Relaxed structures: P212121 BaSiO3(001) on P-421m BaTe3(100)

3 cells of BaSiO3(001) on 2 of BaTe3(100), with [100] along [001]; the film is strained by −3.1% and −4.7% in the plane and +3.9% along its normal. The learned potential PET-MAD placed the film on the substrate, for up to three pairs of terminations. DFT then relaxed up to 6 Å on each side of the interface, with the rest of the substrate held and the rest of the film rigid, and the same atoms of each slab alone.

The interface (30 Ba, 54 O, 18 Si and 36 Te atoms), relaxed in r2SCAN+rVV10:
138
Lattice="4.4264 0 0 0 15.9417 0 0 0 57.6" pbc="T T F"
Te 2.178 1.982 7.252
Te 2.178 9.953 7.252
Te 3.931 0.34 8.69
Te 3.931 8.311 8.69
Ba 0.004 3.974 9.252
Ba 0.004 11.945 9.252
Te 2.253 6.573 10.312
Te 2.253 14.544 10.312
Te 2.222 2.357 11.378
Te 2.222 10.328 11.378
Ba 0 0 12.927
Te 0.537 3.985 12.927
Ba 0 7.971 12.927
Te 0.537 11.956 12.927
Te 2.197 5.586 14.528
Te 2.197 13.557 14.528
Te 2.229 1.601 15.312
Te 2.229 9.572 15.312
Te 3.889 0 16.913
Ba 0 3.985 16.913
Te 3.889 7.971 16.913
Ba 0 11.956 16.913
Te 2.229 6.37 18.514
Te 2.229 14.341 18.514
Te 2.197 2.385 19.297
Te 2.197 10.356 19.297
Ba 0 0 20.898
Te 0.537 3.985 20.898
Ba 0 7.971 20.898
Te 0.537 11.956 20.898
Te 2.197 5.586 22.499
Te 2.197 13.557 22.499
Te 2.229 1.601 23.283
Te 2.229 9.572 23.283
Te 3.889 0 24.884
Ba 0 3.985 24.884
Te 3.889 7.971 24.884
Ba 0 11.956 24.884
Te 2.195 14.339 26.41
Te 2.26 6.342 26.478
Te 2.152 2.652 27.438
Te 2.215 10.464 27.532
Ba 4.402 0.13 28.509
Ba 0.073 7.815 28.702
Te 0.487 12.227 28.975
Te 0.631 4.321 29.21
Te 2.272 13.973 30.258
Te 2.364 5.855 30.898
O 3.515 6.949 33.046
O 3.501 1.518 33.056
Ba 1.353 3.158 33.297
O 3.497 12.21 33.267
Ba 1.353 8.601 33.502
Ba 1.322 13.784 33.592
O 3.502 4.364 34.049
Si 3.806 5.91 34.238
Si 3.79 0.603 34.319
O 3.51 9.661 34.288
O 3.48 14.98 34.302
Si 3.797 11.225 34.458
O 0.998 6.013 34.624
O 0.996 0.703 34.683
O 1.001 11.297 34.84
O 3.212 6.414 35.724
O 3.214 1.201 35.782
O 3.219 11.719 35.951
Si 1.59 1.303 36.115
Si 1.595 6.553 36.084
O 1.283 2.868 36.193
O 1.307 8.119 36.182
Si 1.6 11.817 36.306
O 1.284 13.368 36.506
Ba 3.562 3.941 37.055
Ba 3.581 9.196 37.124
Ba 3.551 14.627 37.133
O 1.285 0.407 37.403
O 1.285 5.67 37.377
O 1.304 10.825 37.519
O 3.439 2.936 39.558
O 3.439 8.25 39.558
O 3.439 13.564 39.558
Ba 1.181 1.268 39.884
Ba 1.181 6.582 39.884
Ba 1.181 11.896 39.884
O 3.461 0.108 40.608
O 3.461 5.422 40.608
O 3.461 10.736 40.608
Si 3.145 3.881 40.808
Si 3.145 9.194 40.808
Si 3.145 14.508 40.808
O 1.526 3.803 41.181
O 1.526 9.117 41.181
O 1.526 14.431 41.181
O 3.74 3.362 42.276
O 3.74 8.676 42.276
O 3.74 13.99 42.276
Si 0.933 3.283 42.649
Si 0.933 8.597 42.649
Si 0.933 13.911 42.649
O 1.247 1.741 42.845
O 1.247 7.055 42.845
O 1.247 12.369 42.845
Ba 3.394 0.582 43.575
Ba 3.394 5.896 43.575
Ba 3.394 11.209 43.575
O 1.227 4.225 43.901
O 1.227 9.539 43.901
O 1.227 14.852 43.901
O 3.482 1.533 46.018
O 3.482 6.846 46.018
O 3.482 12.16 46.018
Ba 1.335 3.236 46.361
Ba 1.335 8.55 46.361
Ba 1.335 13.864 46.361
O 3.491 4.37 47.178
O 3.491 9.684 47.178
O 3.491 14.998 47.178
Si 3.793 0.621 47.289
Si 3.793 5.935 47.289
Si 3.793 11.249 47.289
O 0.988 0.74 47.623
O 0.988 6.054 47.623
O 0.988 11.367 47.623
O 3.197 1.176 48.74
O 3.197 6.49 48.74
O 3.197 11.804 48.74
Si 1.568 1.237 49.123
Si 1.568 6.551 49.123
Si 1.568 11.865 49.123
O 1.265 2.792 49.294
O 1.265 8.105 49.294
O 1.265 13.419 49.294
Ba 3.549 3.977 50.007
Ba 3.549 9.291 50.007
Ba 3.549 14.605 50.007
O 1.275 0.224 50.301
O 1.275 5.538 50.301
O 1.275 10.852 50.301

The strained slab of P212121 BaSiO3(001) alone (18 Ba, 54 O and 18 Si atoms), relaxed in r2SCAN+rVV10:
90
Lattice="4.4264 0 0 0 15.9417 0 0 0 30.24" pbc="T T F"
O 3.531 1.623 6.538
O 3.531 6.937 6.538
O 3.531 12.251 6.538
Ba 1.374 3.204 6.862
Ba 1.374 8.518 6.862
Ba 1.374 13.832 6.862
O 3.521 4.378 7.578
O 3.521 9.692 7.578
O 3.521 15.006 7.578
Si 3.821 0.622 7.729
Si 3.821 5.936 7.729
Si 3.821 11.25 7.729
O 1.026 0.691 8.108
O 1.026 6.005 8.108
O 1.026 11.319 8.108
O 3.243 1.127 9.224
O 3.243 6.441 9.224
O 3.243 11.755 9.224
Si 1.621 1.25 9.559
Si 1.621 6.564 9.559
Si 1.621 11.878 9.559
O 1.319 2.815 9.661
O 1.319 8.129 9.661
O 1.319 13.443 9.661
Ba 3.592 3.951 10.493
Ba 3.592 9.265 10.493
Ba 3.592 14.579 10.493
O 1.31 0.335 10.829
O 1.31 5.649 10.829
O 1.31 10.963 10.829
O 3.478 2.948 12.95
O 3.478 8.262 12.95
O 3.478 13.576 12.95
Ba 1.221 1.28 13.277
Ba 1.221 6.594 13.277
Ba 1.221 11.908 13.277
O 3.501 0.12 14.001
O 3.501 5.434 14.001
O 3.501 10.747 14.001
Si 3.185 3.892 14.2
Si 3.185 9.206 14.2
Si 3.185 14.52 14.2
O 1.566 3.815 14.573
O 1.566 9.129 14.573
O 1.566 14.443 14.573
O 3.78 3.374 15.668
O 3.78 8.688 15.668
O 3.78 14.002 15.668
Si 0.972 3.295 16.042
Si 0.972 8.608 16.042
Si 0.972 13.922 16.042
O 1.287 1.753 16.237
O 1.287 7.067 16.237
O 1.287 12.38 16.237
Ba 3.434 0.593 16.967
Ba 3.434 5.907 16.967
Ba 3.434 11.221 16.967
O 1.266 4.236 17.293
O 1.266 9.55 17.293
O 1.266 14.864 17.293
O 3.521 1.544 19.41
O 3.521 6.858 19.41
O 3.521 12.172 19.41
Ba 1.375 3.248 19.753
Ba 1.375 8.561 19.753
Ba 1.375 13.875 19.753
O 3.531 4.382 20.57
O 3.531 9.696 20.57
O 3.531 15.01 20.57
Si 3.833 0.632 20.681
Si 3.833 5.946 20.681
Si 3.833 11.26 20.681
O 1.027 0.751 21.015
O 1.027 6.065 21.015
O 1.027 11.379 21.015
O 3.236 1.187 22.132
O 3.236 6.501 22.132
O 3.236 11.815 22.132
Si 1.608 1.249 22.515
Si 1.608 6.563 22.515
Si 1.608 11.877 22.515
O 1.305 2.803 22.686
O 1.305 8.117 22.686
O 1.305 13.431 22.686
Ba 3.589 3.989 23.399
Ba 3.589 9.303 23.399
Ba 3.589 14.616 23.399
O 1.315 0.236 23.693
O 1.315 5.55 23.693
O 1.315 10.864 23.693
